Relaxed structures from a DFT study of the aqueous cleavage of the Al-O bond of [Al(H2O)5-OH2]³⁺ by water; 3 further explicit waters, water exchange

They can include metastable forms and fragments. Learned potentials proposed many of the starting structures.

The reactants' complex (1 Al, 20 H and 10 O atoms, charge +3, singlet), relaxed in B3LYP-D4 in a continuum of water:
31
pbc="F F F"
O 2.009 -0.054 -0.65
Al 0.793 -0.661 0.674
O -2.815 -0.503 1.764
O 0.111 1.095 0.901
O 1.581 -2.41 0.536
O -0.45 -1.063 -0.695
O 2.092 -0.291 2.055
O -0.647 2.354 -1.248
O -0.39 -1.354 1.985
O -2.569 0.447 -0.835
O 1.073 0.976 -2.892
H 2.791 0.455 -0.384
H 1.68 0.318 -1.524
H -1.36 -1.036 1.952
H -3.047 0.185 2.407
H -0.585 1.227 1.566
H -0.144 1.649 0.094
H 1.088 -3.2 0.817
H 2.115 -2.652 -0.239
H -0.621 -1.986 -0.937
H -1.311 -0.543 -0.795
H 2.902 -0.821 2.137
H 2.311 0.625 2.295
H -0.057 2.005 -1.958
H -0.619 3.321 -1.307
H -0.107 -1.352 2.914
H -2.841 -0.063 0.883
H -3.238 0.298 -1.522
H -2.103 1.283 -1.068
H 1.724 1.423 -3.457
H 0.634 0.328 -3.468

The products' complex (1 Al, 20 H and 10 O atoms, charge +3, singlet), relaxed in B3LYP-D4 in a continuum of water:
31
pbc="F F F"
O -1.751 -0.266 0.312
Al 0.083 0.084 -0.045
O 1.953 0.42 -0.369
O -0.198 1.94 0.35
O 0.499 -0.229 1.792
O -0.3 0.452 -1.886
O -1.75 2.653 -1.671
O 2.254 -3.256 0.572
O 0.333 -1.752 -0.451
O -3.742 1.357 -0.339
O 3.044 -0.89 1.661
H -2.075 -1.172 0.182
H -2.501 0.36 0.081
H 2.225 1.344 -0.5
H 2.587 0.015 0.285
H -0.764 2.457 -0.286
H -0.443 2.195 1.255
H 1.436 -0.498 2.007
H -0.106 -0.769 2.326
H 0.433 0.451 -2.524
H -0.855 1.263 -2.063
H -2.63 2.362 -1.338
H -1.882 3.444 -2.216
H 1.935 -3.966 1.154
H 2.801 -3.7 -0.098
H 1.06 -2.325 -0.061
H 0.153 -2.072 -1.35
H -4.463 0.901 -0.803
H -4.164 1.807 0.412
H 3.826 -0.775 2.222
H 2.999 -1.837 1.39
